Relaxed point defects in TiV2C (Cmcm)

Each is one defect in a periodic cell, named by the atoms that it adds and removes. Nearby atoms may have rearranged, and its site needn't be the most stable one. Unless it was free, the lattice is the bulk crystal's, which may come from another functional.

S in place of one C atom (C23STi24V48), relaxed in r2SCAN:
96
Lattice="0 8.7189 6.8469 -9.2043 0 -6.8469 -18.4086 -17.4377 -13.6937" pbc="T T T"
V -24.535 -14.42 -17.504
V -23.009 -16.11 -16.729
C -21.477 -15.369 -15.406
Ti -23.011 -13.532 -15.405
C -26.068 -10.997 -15.381
C -23.011 -11.006 -15.405
V -19.941 -16.106 -14.081
V -24.54 -11.753 -14.073
V -21.483 -11.749 -14.094
V -20.014 -10.023 -13.364
V -18.409 -14.408 -13.301
V -23.014 -10.053 -13.305
C -16.87 -15.16 -11.982
Ti -20.009 -12.717 -11.982
Ti -16.808 -12.717 -11.982
S -18.409 -10.865 -11.982
C -21.489 -10.785 -11.982
Ti -24.547 -8.271 -11.982
Ti -21.492 -8.255 -11.982
Ti -18.409 -8.22 -11.982
V -21.477 -5.686 -10.655
V -18.409 -5.682 -10.657
V -15.34 -5.686 -10.655
V -20.014 -10.023 -10.6
V -16.804 -10.023 -10.6
V -15.334 -11.749 -9.87
V -19.945 -7.384 -9.882
V -16.872 -7.384 -9.882
V -13.808 -7.391 -9.882
V -18.409 -11.752 -9.814
Ti -12.281 -9.163 -8.572
C -15.34 -6.65 -8.56
C -12.273 -6.65 -8.558
C -18.409 -6.648 -8.561
Ti -19.947 -4.81 -8.562
Ti -16.871 -4.81 -8.562
Ti -13.806 -4.813 -8.559
C -19.953 -2.279 -8.583
C -16.864 -2.279 -8.583
C -13.806 -2.287 -8.559
Ti -18.409 -9.157 -8.541
Ti -15.332 -9.163 -8.545
V -18.409 -3.034 -7.303
V -16.877 -7.387 -7.235
V -13.805 -7.391 -7.235
V -10.741 -7.384 -7.235
V -15.334 -3.03 -7.247
V -12.277 -3.034 -7.226
V -15.331 -5.701 -6.46
V -12.273 -5.686 -6.462
V -9.204 -5.682 -6.461
V -16.804 -1.304 -6.518
V -13.803 -1.334 -6.458
V -10.739 -1.327 -6.455
C -13.8 -6.434 -5.135
C -10.74 -6.418 -5.135
C -7.668 -6.418 -5.135
Ti -13.806 -3.913 -5.135
Ti -10.74 -3.906 -5.135
Ti -7.668 -3.906 -5.135
C -15.328 -2.066 -5.135
C -12.273 -2.067 -5.135
C -9.204 -2.059 -5.135
Ti -12.27 0.448 -5.135
Ti -15.325 0.464 -5.135
Ti -9.204 0.456 -5.135
V -13.803 -1.334 -3.812
V -10.739 -1.327 -3.816
V -7.669 -1.327 -3.816
V -12.282 3.018 -3.811
V -9.204 3.029 -3.816
V -12.277 -3.034 -3.045
V -9.204 -3.03 -3.047
V -6.132 -3.034 -3.045
V -10.736 1.332 -3.036
V -7.672 1.332 -3.036
Ti -9.204 -0.439 -1.73
Ti -6.128 -0.444 -1.725
Ti -3.076 -0.444 -1.698
C -9.204 2.071 -1.709
C -6.136 2.069 -1.711
Ti -10.742 3.909 -1.708
Ti -7.666 3.909 -1.708
C -10.749 6.44 -1.687
V -7.668 1.335 -0.388
V -4.604 1.328 -0.388
V -9.204 5.689 -0.376
V -6.136 3.033 0.385
V -3.078 3.018 0.387
V -7.669 7.392 0.392
C -4.609 2.285 1.712
C -1.538 2.278 1.712
Ti -4.602 4.805 1.712
C -6.135 6.652 1.712
V -4.606 7.385 3.035
V -3.075 5.689 3.824
